Relaxed surfaces of TiVN2 (I41/amd)

Miller indices refer to the conventional cell with roughly a = 4.2 Å, c = 8.3 Å. A slab's termination, or an adsorbate's site, needn't be the most stable one. Unless it was free, the lattice is the bulk crystal's, which may come from another functional.

A (001) slab (24 N, 12 Ti and 12 V atoms), relaxed in r2SCAN:
48
Lattice="5.9661 0 0 0 5.9307 0 0 0 25.2209" pbc="T T F"
N 1.496 1.553 7.302
N 4.472 1.562 7.348
N 1.489 4.527 7.348
N 4.479 4.519 7.302
V 3.006 0.058 7.516
Ti 5.949 0.078 7.463
V 0.023 3.024 7.516
Ti 2.966 3.043 7.463
N 5.926 0.075 9.425
N 2.943 3.041 9.425
N 2.942 0.121 9.483
V 1.413 1.574 9.469
Ti 4.459 1.58 9.468
N 5.925 3.086 9.483
Ti 1.476 4.546 9.468
V 4.396 4.539 9.469
V 0.06 0.134 11.538
V 3.043 3.1 11.538
Ti 2.998 0.121 11.563
N 1.522 1.625 11.573
N 4.496 1.593 11.576
Ti 0.015 3.086 11.563
N 1.513 4.559 11.576
N 4.505 4.591 11.573
N 2.953 0.115 13.648
N 5.945 0.147 13.645
N 2.961 3.112 13.645
N 5.936 3.08 13.648
Ti 1.476 1.619 13.658
V 4.415 1.606 13.683
V 1.432 4.571 13.683
Ti 4.46 4.585 13.658
N 1.532 1.619 15.737
N 4.515 4.585 15.737
Ti 0.015 0.16 15.753
V 3.062 0.166 15.752
N 4.515 1.665 15.796
V 0.079 3.131 15.752
Ti 2.999 3.125 15.753
N 1.532 4.63 15.796
V 1.469 1.682 17.705
V 4.452 4.647 17.705
Ti 4.491 1.663 17.758
Ti 1.508 4.628 17.758
N 0.003 0.178 17.873
N 2.979 0.187 17.919
N 2.986 3.144 17.873
N 5.962 3.152 17.919

A (100) slab (40 N, 20 Ti and 20 V atoms), relaxed in r2SCAN:
80
Lattice="8.3985 0 0 -0.0559 8.4122 0 0 0 23.211" pbc="T T F"
N 2.089 0.007 7.321
N 2.061 4.213 7.321
N -0.007 2.111 7.374
N 4.159 2.127 7.38
N 6.286 4.194 7.383
N -0.035 6.317 7.374
N 4.131 6.333 7.38
N 6.258 8.4 7.383
V 4.172 0.032 7.533
Ti 8.381 0.025 7.525
Ti 2.122 2.103 7.51
V 6.249 2.067 7.511
V 4.144 4.238 7.533
Ti 8.353 4.231 7.525
Ti 2.094 6.309 7.51
V 6.221 6.273 7.511
N 4.228 0.022 9.541
Ti 6.292 0.008 9.49
N 0.01 0.052 9.5
N 2.105 2.09 9.478
Ti 4.218 2.125 9.509
N 6.293 2.114 9.482
V 2.099 4.179 9.45
N 4.2 4.228 9.541
Ti 6.264 4.214 9.49
N -0.018 4.258 9.5
N 2.077 6.296 9.478
Ti 4.191 6.331 9.509
N 6.265 6.32 9.482
V 2.071 8.385 9.45
V -0.014 2.168 9.558
V -0.042 6.375 9.558
V 6.307 2.082 11.544
V 6.279 6.288 11.544
Ti 0.016 0.039 11.611
N 2.119 0.017 11.572
N 0.023 2.136 11.639
Ti 2.126 2.114 11.6
N 4.201 2.162 11.611
Ti -0.012 4.245 11.611
N 2.091 4.223 11.572
N 6.311 4.198 11.6
N -0.005 6.342 11.639
Ti 2.098 6.32 11.6
N 4.173 6.368 11.611
N 6.283 8.404 11.6
V 4.233 0.072 11.667
V 4.205 4.278 11.667
N 4.247 0.039 13.729
Ti 6.322 0.029 13.702
N 0.037 0.064 13.733
N 2.132 2.101 13.711
Ti 4.248 2.145 13.721
N 6.312 2.132 13.67
V 2.127 4.191 13.653
N 4.219 4.245 13.729
Ti 6.294 4.235 13.702
N 0.009 4.27 13.733
N 2.104 6.307 13.711
N 6.284 6.338 13.67
Ti 4.22 6.351 13.721
V 2.099 8.397 13.653
V 0.015 2.181 13.761
V -0.013 6.387 13.761
Ti 0.019 0.051 15.701
V 4.291 0.086 15.7
Ti 2.159 2.128 15.686
V 6.368 2.121 15.678
Ti -0.009 4.257 15.701
V 4.263 4.293 15.7
Ti 2.131 6.335 15.686
V 6.34 6.327 15.678
N 2.148 0.043 15.836
N 6.381 0.027 15.831
N 4.226 2.166 15.828
N 2.12 4.249 15.836
N 6.353 4.233 15.831
N 4.198 6.372 15.828
N 0.053 2.147 15.89
N 0.025 6.353 15.89

A (105) slab (56 N, 28 Ti and 28 V atoms), relaxed in r2SCAN:
112
Lattice="8.4124 0 0 -2.0125 11.2966 0 0 0 25.2901" pbc="T T F"
N 0.029 2.127 7.421
N 4.236 2.127 7.421
V 6.364 2.049 7.65
V 2.158 2.049 7.65
N 2.167 6.871 7.736
N 6.373 6.871 7.736
Ti 0.065 6.795 7.883
Ti 4.271 6.795 7.883
N 2.136 0.244 8.135
N 6.343 0.244 8.135
Ti 0.038 0.339 8.322
Ti 4.244 0.339 8.322
N 0.041 5.026 8.505
N 4.247 5.026 8.505
V 2.13 5.095 8.684
V 6.336 5.095 8.684
N 2.217 9.716 8.991
N 6.423 9.716 8.991
V 0.112 9.857 9.12
V 4.318 9.857 9.12
Ti 0.05 3.145 9.17
Ti 4.256 3.145 9.17
N 2.153 3.05 9.278
N 6.359 3.05 9.278
N 0.09 7.789 9.586
Ti 2.186 7.824 9.58
N 4.296 7.789 9.586
Ti 6.392 7.824 9.58
N 0.012 1.107 10.1
N 4.218 1.107 10.1
V 2.094 1.079 10.161
V 6.301 1.079 10.161
V 0.13 5.842 10.479
N 2.22 5.8 10.486
V 4.337 5.842 10.479
N 6.426 5.8 10.486
Ti 2.214 10.444 10.98
Ti 6.42 10.444 10.98
N 0.113 10.464 10.973
N 4.32 10.464 10.973
Ti 2.179 3.809 11.243
Ti 6.386 3.809 11.243
N 0.08 3.864 11.227
N 4.286 3.864 11.227
V 0.073 8.462 11.627
V 4.279 8.462 11.627
N 2.186 8.511 11.661
N 6.392 8.511 11.661
V 0.1 1.939 12.043
V 4.306 1.939 12.043
N 2.194 1.896 12.073
N 6.4 1.896 12.073
N 0.086 6.526 12.413
Ti 2.186 6.534 12.373
N 4.292 6.526 12.413
Ti 6.392 6.534 12.372
N -1.957 11.259 12.877
Ti 0.149 11.252 12.918
N 2.249 11.259 12.877
Ti 4.355 11.252 12.918
V 0.041 4.55 13.247
V 4.247 4.55 13.247
N 2.153 4.593 13.217
N 6.359 4.593 13.217
N 0.149 9.274 13.629
N 4.355 9.274 13.629
V 2.262 9.323 13.663
V 6.468 9.323 13.663
Ti 2.168 2.68 14.047
Ti 6.374 2.68 14.047
N 0.061 2.625 14.063
N 4.267 2.625 14.063
Ti 0.121 7.341 14.31
N 2.221 7.321 14.317
Ti 4.327 7.341 14.31
N 6.428 7.321 14.317
V 0.011 0.647 14.811
V 4.217 0.647 14.811
N 2.127 0.688 14.804
N 6.333 0.688 14.804
V 2.253 5.409 15.129
V 6.459 5.409 15.129
N 0.129 5.381 15.19
N 4.336 5.381 15.19
Ti 0.149 9.961 15.71
N 2.245 9.996 15.704
Ti 4.355 9.961 15.71
N 6.451 9.996 15.704
N 2.195 3.439 16.012
N 6.401 3.439 16.012
Ti 0.091 3.343 16.12
Ti 4.298 3.344 16.12
V 2.223 7.929 16.17
V 6.429 7.929 16.17
N 0.118 8.069 16.299
N 4.324 8.069 16.299
V 2.217 1.394 16.606
V 6.423 1.394 16.606
N 0.1 1.462 16.786
N 4.306 1.462 16.786
Ti 0.103 6.15 16.968
Ti 4.309 6.15 16.968
N 2.211 6.244 17.155
N 6.417 6.244 17.155
Ti -1.936 10.991 17.407
Ti 2.27 10.991 17.407
V 2.189 4.44 17.64
V 6.396 4.44 17.64
N 0.168 10.915 17.554
N 4.374 10.915 17.554
N 0.112 4.362 17.869
N 4.318 4.362 17.869
